Relaxed structures: I4/mcm Cr5B3(112) on Fm-3m Au(110)

2 cells of Cr5B3(112) on 8 of Au(110), with [3-1-1] along [3-3-2]; the film is strained by +2.9% and −2.4% in the plane and +0.2% along its normal. The learned potential PET-MAD placed the film on the substrate, for up to three pairs of terminations. DFT then relaxed up to 6 Å on each side of the interface, with the rest of the substrate held and the rest of the film rigid, and the same atoms of each slab alone.

The strained slab of I4/mcm Cr5B3(112) alone (48 B and 80 Cr atoms), relaxed in r2SCAN+rVV10:
128
Lattice="-8.722 -4.1116 0 5.8147 -8.2232 0 0 0 25.6" pbc="T T F"
B -0.789 -9.883 7.092
B -2.428 -9.463 7.082
B 0.664 -3.715 7.092
B -0.975 -3.295 7.082
B 4.625 -8.21 7.33
Cr -1.181 -7.797 7.256
B 0.837 -7.104 7.334
B -2.644 -6.154 7.33
B -6.431 -5.048 7.334
Cr 0.272 -1.63 7.256
Cr -2.066 -11.599 7.416
Cr -0.612 -5.431 7.416
B 3.353 -5.063 7.815
B -3.916 -3.008 7.815
Cr 1.039 -9.245 8.011
Cr -3.696 -7.93 8.008
Cr -6.229 -7.19 8.011
Cr -2.243 -1.763 8.008
Cr 2.827 -7.273 8.22
Cr -4.442 -5.218 8.22
Cr -3.746 -10.387 8.427
Cr 1.393 -5.236 8.435
Cr -2.292 -4.22 8.427
Cr -5.875 -3.18 8.435
Cr -1.53 -9.335 9.07
Cr -0.076 -3.168 9.07
Cr 0.235 -7.319 9.335
Cr -2.22 -6.62 9.339
Cr -7.033 -5.263 9.335
Cr -0.766 -0.453 9.339
B -2.02 -11.427 9.449
B -0.566 -5.259 9.449
Cr 3.389 -4.92 9.991
Cr -3.879 -2.864 9.991
B 0.388 -9.427 10.128
B -3.257 -8.404 10.139
B 3.792 -7.072 10.104
B 2.078 -6.6 10.1
B -3.476 -5.016 10.104
B -5.191 -4.544 10.1
B 1.841 -3.26 10.128
B -1.803 -2.237 10.139
Cr 2.477 -8.771 10.269
Cr -4.792 -6.715 10.269
B -0.823 -6.341 10.876
B -8.091 -4.285 10.876
Cr -0.608 -11.212 10.986
Cr -3.137 -10.488 10.981
Cr 0.846 -5.045 10.986
Cr -1.684 -4.32 10.981
Cr -1.33 -8.46 11.253
Cr 0.124 -2.293 11.253
Cr 4.47 -8.511 11.658
Cr 0.852 -7.494 11.651
Cr -2.798 -6.456 11.658
Cr -6.416 -5.439 11.651
Cr 3.014 -6.518 12.052
Cr -4.255 -4.462 12.052
Cr 0.864 -9.928 12.262
Cr -3.917 -8.582 12.265
Cr 2.318 -3.76 12.262
Cr -2.464 -2.414 12.265
B 2.519 -8.616 12.439
B -4.749 -6.56 12.439
Cr -0.797 -6.215 13.001
Cr -8.066 -4.16 13.001
B -3.792 -10.703 13.152
B -0.386 -8.37 13.153
B -2.106 -7.893 13.15
B 1.297 -5.559 13.153
B -2.338 -4.535 13.152
B -5.971 -3.503 13.153
B 1.068 -2.203 13.153
B -0.652 -1.726 13.15
Cr -1.696 -10.047 13.302
Cr -0.242 -3.88 13.302
B 2.26 -9.694 13.844
B -5.008 -7.638 13.844
Cr 3.917 -8.376 14.029
Cr 1.426 -7.664 14.026
Cr -3.351 -6.32 14.029
Cr -5.843 -5.608 14.026
Cr 3.216 -5.617 14.237
Cr -4.052 -3.561 14.237
Cr 0.295 -9.79 14.65
Cr 1.748 -3.623 14.65
Cr -3.328 -8.761 14.66
Cr -1.874 -2.593 14.66
Cr -1.153 -7.757 15.077
Cr 0.301 -1.59 15.077
Cr -3.301 -11.207 15.297
Cr 0.602 -5.739 15.305
Cr -1.848 -5.04 15.297
Cr -6.666 -3.683 15.305
B -1.663 -9.89 15.469
B -0.21 -3.723 15.469
Cr 2.293 -9.532 15.958
Cr -4.975 -7.476 15.958
B -4.566 -9.626 16.149
B 4.38 -8.876 16.133
B 0.757 -7.855 16.137
B -2.889 -6.82 16.133
B -6.512 -5.799 16.137
B 2.431 -5.042 16.144
B -3.112 -3.458 16.149
B -4.837 -2.986 16.144
Cr 2.848 -7.17 16.294
Cr -4.42 -5.114 16.294
B -1.918 -10.92 17.025
Cr -0.22 -9.638 16.999
Cr -2.784 -8.909 16.988
B -0.464 -4.752 17.025
Cr 1.233 -3.47 16.999
Cr -1.33 -2.742 16.988
Cr -0.972 -6.908 17.21
Cr 0.481 -0.74 17.21
Cr 4.772 -7.056 17.607
Cr 1.191 -6.033 17.618
Cr -2.497 -5 17.607
Cr -6.077 -3.977 17.618
Cr 3.386 -4.884 17.978
Cr -3.882 -2.828 17.978
Cr 3.533 -9.04 18.102
Cr 1.368 -8.435 18.119
Cr -3.735 -6.984 18.102
Cr -5.901 -6.379 18.119
B 2.882 -6.966 18.481
B -4.387 -4.91 18.481
